Relaxed surfaces of MoBi23As8Te24 (P1)

Miller indices refer to the conventional cell with roughly a = 9.8 Å, b = 17.3 Å, c = 13.0 Å, alpha = 70.5°, beta = 82.0°, gamma = 63.8°. A slab's termination, or an adsorbate's site, needn't be the most stable one. Unless it was free, the lattice is the bulk crystal's, which may come from another functional.

A (001) slab (8 As, 23 Bi, 1 Mo and 24 Te atoms, net moment 2.8 μB), relaxed in r2SCAN+rVV10 with the first 16 atoms held:
56
Lattice="9.7531 0 0 2.1052 15.4959 0 0 0 27.0316" pbc="T T F"
As 9.254 3.355 13.492
As 7.342 7.235 13.513
Te 1.519 9.18 13.545
As 5.42 11.11 13.543
Te 9.368 13.052 13.548
As 3.511 14.969 13.52
Te 5.35 1.433 13.553
Te 3.437 5.296 13.553
Bi 8.499 0.592 13.733
Bi 2.466 2.417 13.702
Bi 6.578 4.462 13.741
Bi 10.296 6.304 13.716
Bi 8.386 10.182 13.726
Bi 6.484 14.046 13.727
Bi 4.664 8.331 13.758
Bi 2.749 12.202 13.825
Te 5.78 1.5 7.316
Te 3.551 5.317 7.288
Te 1.64 9.126 7.309
Te 9.583 13.356 7.268
Te 9.401 3.031 7.406
Te 3.385 15.132 7.391
Bi 6.634 4.275 7.584
Bi 4.346 8.155 7.628
Bi 2.629 12.062 7.647
Mo 8.382 0.489 7.698
Bi 5.071 10.966 9.816
As 8.293 0.462 10.206
Te 10.223 6.248 10.202
Te 8.322 10.179 10.247
Te 2.511 2.4 10.304
Bi 3.371 5.265 10.293
Bi 9.286 13.056 10.276
Te 6.44 14.013 10.344
Bi 3.268 14.871 10.291
Bi 5.335 1.367 10.403
As 6.391 4.337 10.377
As 4.404 8.262 10.392
Bi 1.4 9.148 10.391
As 2.521 12.058 10.406
Bi 9.065 3.238 10.56
Bi 7.118 7.127 10.716
Bi 5.501 11.12 16.387
Bi 3.565 15.046 16.372
Te 8.193 0.492 16.582
Te 6.276 4.304 16.577
Te 10.409 6.348 16.593
Te 4.426 8.14 16.613
Te 8.451 10.16 16.637
Te 6.502 14.066 16.643
Te 2.494 2.434 16.651
Te 2.47 12.047 16.66
Bi 9.263 3.481 16.795
Bi 7.438 7.153 16.898
Te 8.94 4.041 19.683
Te 7.735 6.523 19.739

A (001) slab (8 As, 23 Bi, 1 Mo and 24 Te atoms, net moment 2.4 μB), relaxed in r2SCAN+rVV10 with the first 32 atoms held:
56
Lattice="9.7531 0 0 2.1052 15.4959 0 0 0 24.0874" pbc="T T F"
As 8.367 0.508 10.087
Te 2.517 2.395 10.228
Bi 1.461 9.155 10.24
Te 8.409 10.215 10.247
Bi 9.324 13.104 10.241
Bi 5.366 1.384 10.253
Bi 3.393 5.261 10.254
Te 10.306 6.269 10.26
Te 6.467 14.048 10.267
As 6.42 4.374 10.446
As 4.498 8.239 10.448
As 2.578 12.1 10.474
Bi 9.049 3.244 10.654
Bi 7.132 7.145 10.66
Bi 5.207 10.998 10.673
Bi 3.292 14.87 10.667
As 9.254 3.355 13.492
As 7.342 7.235 13.513
Te 1.519 9.18 13.545
As 5.42 11.11 13.543
Te 9.368 13.052 13.548
As 3.511 14.969 13.52
Te 5.35 1.433 13.553
Te 3.437 5.296 13.553
Bi 8.499 0.592 13.733
Bi 2.466 2.417 13.702
Bi 6.578 4.462 13.741
Bi 10.296 6.304 13.716
Bi 8.386 10.182 13.726
Bi 6.484 14.046 13.727
Bi 4.664 8.331 13.758
Bi 2.749 12.202 13.825
Te 5.836 1.396 7.299
Te 3.591 5.352 7.322
Te 1.652 9.267 7.316
Te 9.625 13.459 7.292
Mo 8.516 0.58 7.644
Te 9.401 3.168 7.6
Bi 6.53 4.433 7.646
Bi 4.665 8.321 7.645
Te 3.457 15.197 7.616
Te 7.594 7.348 7.681
Te 5.66 11.246 7.698
Bi 2.707 12.161 7.672
Bi 9.282 3.394 16.384
Bi 7.361 7.246 16.389
Bi 5.46 11.112 16.414
Bi 3.561 15.002 16.408
Te 8.182 0.426 16.562
Te 2.479 2.422 16.646
Te 6.29 4.308 16.634
Te 4.376 8.173 16.649
Te 10.315 6.286 16.664
Te 8.407 10.165 16.67
Te 2.471 12.053 16.703
Te 6.487 14.043 16.672
